Relaxed crystal structures

MgGa2N2 (R-3m), relaxed in HSE06:
{"group": "R-3m", "cell": {"a": 3.078, "c": 21.236}, "sites": [["Mg", "3a", 0, 0, 0], ["Ga", "6c", 0, 0, 0.4418], ["N", "6c", 0, 0, 0.269]]}

NaGa3N3H (P3m1), relaxed in HSE06:
{"group": "P3m1", "cell": {"a": 3.192, "c": 10.574}, "sites": [["Na", "1a", 0, 0, 0], ["N", "1b", "1/3", "2/3", 0.1559], ["Ga", "1c", "2/3", "1/3", 0.2182], ["N", "1c", "2/3", "1/3", 0.4067], ["Ga", "1b", "1/3", "2/3", 0.4612], ["N", "1b", "1/3", "2/3", 0.65], ["Ga", "1c", "2/3", "1/3", 0.7054], ["H", "1c", "2/3", "1/3", 0.8624]]}

KGa5N5H (P3m1), relaxed in HSE06:
{"group": "P3m1", "cell": {"a": 3.208, "c": 16.434}, "sites": [["K", "1a", 0, 0, 0], ["N", "1b", "1/3", "2/3", 0.1195], ["Ga", "1c", "2/3", "1/3", 0.16], ["N", "1c", "2/3", "1/3", 0.2805], ["Ga", "1b", "1/3", "2/3", 0.316], ["N", "1b", "1/3", "2/3", 0.4368], ["Ga", "1c", "2/3", "1/3", 0.4726], ["N", "1c", "2/3", "1/3", 0.5934], ["Ga", "1b", "1/3", "2/3", 0.6291], ["N", "1b", "1/3", "2/3", 0.7499], ["Ga", "1c", "2/3", "1/3", 0.7859], ["H", "1c", "2/3", "1/3", 0.886]]}

Na2Ga3N3H2 (R3m), relaxed in HSE06:
{"group": "R3m", "cell": {"a": 3.207, "c": 40.07}, "sites": [["Na", "3a", 0, 0, 0], ["N", "3a", 0, 0, 0.3756], ["Ga", "3a", 0, 0, 0.7247], ["N", "3a", 0, 0, 0.7748], ["Ga", "3a", 0, 0, 0.4552], ["N", "3a", 0, 0, 0.5054], ["Ga", "3a", 0, 0, 0.8527], ["H", "3a", 0, 0, 0.8946], ["Na", "3a", 0, 0, 0.2627], ["H", "3a", 0, 0, 0.6272]]}

Li2Ga3N3H2 (R3m), relaxed in HSE06:
{"group": "R3m", "cell": {"a": 3.146, "c": 37.192}, "sites": [["Li", "3a", 0, 0, 0], ["N", "3a", 0, 0, 0.3672], ["Ga", "3a", 0, 0, 0.7195], ["N", "3a", 0, 0, 0.7726], ["Ga", "3a", 0, 0, 0.456], ["N", "3a", 0, 0, 0.5091], ["Ga", "3a", 0, 0, 0.8594], ["H", "3a", 0, 0, 0.9037], ["Li", "3a", 0, 0, 0.2713], ["H", "3a", 0, 0, 0.6267]]}

LiGa7N7H (P3m1), relaxed in HSE06:
{"group": "P3m1", "cell": {"a": 3.196, "c": 20.557}, "sites": [["Li", "1b", "1/3", "2/3", 0], ["N", "1b", "1/3", "2/3", 0.0887], ["Ga", "1c", "2/3", "1/3", 0.1171], ["N", "1c", "2/3", "1/3", 0.2148], ["Ga", "1b", "1/3", "2/3", 0.2421], ["N", "1b", "1/3", "2/3", 0.3398], ["Ga", "1c", "2/3", "1/3", 0.3673], ["N", "1c", "2/3", "1/3", 0.465], ["Ga", "1b", "1/3", "2/3", 0.4925], ["N", "1b", "1/3", "2/3", 0.5902], ["Ga", "1c", "2/3", "1/3", 0.6177], ["N", "1c", "2/3", "1/3", 0.7155], ["Ga", "1b", "1/3", "2/3", 0.7429], ["N", "1b", "1/3", "2/3", 0.8406], ["Ga", "1c", "2/3", "1/3", 0.8684], ["H", "1c", "2/3", "1/3", 0.9499]]}

LiGa3N3H (P3m1), relaxed in HSE06:
{"group": "P3m1", "cell": {"a": 3.157, "c": 10.097}, "sites": [["Li", "1a", 0, 0, 0], ["N", "1b", "1/3", "2/3", 0.1228], ["Ga", "1c", "2/3", "1/3", 0.1937], ["N", "1c", "2/3", "1/3", 0.3883], ["Ga", "1b", "1/3", "2/3", 0.4503], ["N", "1b", "1/3", "2/3", 0.6451], ["Ga", "1c", "2/3", "1/3", 0.708], ["H", "1c", "2/3", "1/3", 0.8703]]}

NaGa4N4H (P3m1), relaxed in HSE06:
{"group": "P3m1", "cell": {"a": 3.192, "c": 26.341}, "sites": [["Na", "1a", 0, 0, 0], ["N", "1b", "1/3", "2/3", 0.0618], ["Ga", "1c", "2/3", "1/3", 0.0872], ["N", "1c", "2/3", "1/3", 0.1626], ["Ga", "1b", "1/3", "2/3", 0.1848], ["N", "1b", "1/3", "2/3", 0.2603], ["Ga", "1c", "2/3", "1/3", 0.2829], ["H", "1c", "2/3", "1/3", 0.3457], ["Na", "1a", 0, 0, 0.4021], ["N", "1b", "1/3", "2/3", 0.4639], ["Ga", "1c", "2/3", "1/3", 0.4893], ["N", "1c", "2/3", "1/3", 0.5647], ["Ga", "1b", "1/3", "2/3", 0.5869], ["N", "1b", "1/3", "2/3", 0.6624], ["Ga", "1c", "2/3", "1/3", 0.6848], ["N", "1c", "2/3", "1/3", 0.7603], ["Ga", "1b", "1/3", "2/3", 0.7827], ["N", "1b", "1/3", "2/3", 0.8582], ["Ga", "1c", "2/3", "1/3", 0.8808], ["H", "1c", "2/3", "1/3", 0.9436]]}

NaGa3N3H (P3m1), relaxed in HSE06:
{"group": "P3m1", "cell": {"a": 3.192, "c": 31.701}, "sites": [["Na", "1a", 0, 0, 0], ["N", "1b", "1/3", "2/3", 0.052], ["Ga", "1c", "2/3", "1/3", 0.0728], ["N", "1c", "2/3", "1/3", 0.1357], ["Ga", "1b", "1/3", "2/3", 0.1539], ["N", "1b", "1/3", "2/3", 0.2168], ["Ga", "1c", "2/3", "1/3", 0.2353], ["H", "1c", "2/3", "1/3", 0.2877], ["Na", "1a", 0, 0, 0.3333], ["N", "1b", "1/3", "2/3", 0.3854], ["Ga", "1c", "2/3", "1/3", 0.4062], ["N", "1c", "2/3", "1/3", 0.469], ["Ga", "1b", "1/3", "2/3", 0.4874], ["H", "1b", "1/3", "2/3", 0.5397], ["Na", "1a", 0, 0, 0.5854], ["N", "1c", "2/3", "1/3", 0.6374], ["Ga", "1b", "1/3", "2/3", 0.6582], ["N", "1b", "1/3", "2/3", 0.7211], ["Ga", "1c", "2/3", "1/3", 0.7392], ["N", "1c", "2/3", "1/3", 0.8022], ["Ga", "1b", "1/3", "2/3", 0.8205], ["N", "1b", "1/3", "2/3", 0.8835], ["Ga", "1c", "2/3", "1/3", 0.902], ["H", "1c", "2/3", "1/3", 0.9543]]}

NaGa3N3H (R3m), relaxed in HSE06:
{"group": "R3m", "cell": {"a": 3.202, "c": 95.135}, "sites": [["Na", "3a", 0, 0, 0], ["N", "3a", 0, 0, 0.6838], ["Ga", "3a", 0, 0, 0.3575], ["N", "3a", 0, 0, 0.3784], ["Ga", "3a", 0, 0, 0.7178], ["N", "3a", 0, 0, 0.7387], ["Ga", "3a", 0, 0, 0.4115], ["N", "3a", 0, 0, 0.4324], ["Ga", "3a", 0, 0, 0.7719], ["N", "3a", 0, 0, 0.7928], ["Ga", "3a", 0, 0, 0.4656], ["N", "3a", 0, 0, 0.4865], ["Ga", "3a", 0, 0, 0.826], ["N", "3a", 0, 0, 0.8469], ["Ga", "3a", 0, 0, 0.5197], ["N", "3a", 0, 0, 0.5407], ["Ga", "3a", 0, 0, 0.8801], ["N", "3a", 0, 0, 0.901], ["Ga", "3a", 0, 0, 0.5739], ["H", "3a", 0, 0, 0.5913], ["Na", "3a", 0, 0, 0.2735], ["H", "3a", 0, 0, 0.9524], ["Na", "3a", 0, 0, 0.6368], ["H", "3a", 0, 0, 0.3157]]}

NaGa3N3H (Cmc21), relaxed in HSE06:
{"group": "Cmc2_1", "cell": {"a": 3.157, "b": 23.132, "c": 5.209}, "sites": [["Na", "4a", 0, 0.5359, 0.5], ["H", "4a", 0, 0.0407, 0.872], ["Ga", "4a", 0, 0.1118, -0.0214], ["N", "4a", 0, 0.1101, 0.3442], ["Ga", "4a", 0, 0.6517, 0.4585], ["N", "4a", 0, 0.6487, 0.838], ["Ga", "4a", 0, 0.7291, -0.0385], ["N", "4a", 0, 0.7315, 0.3367]]}
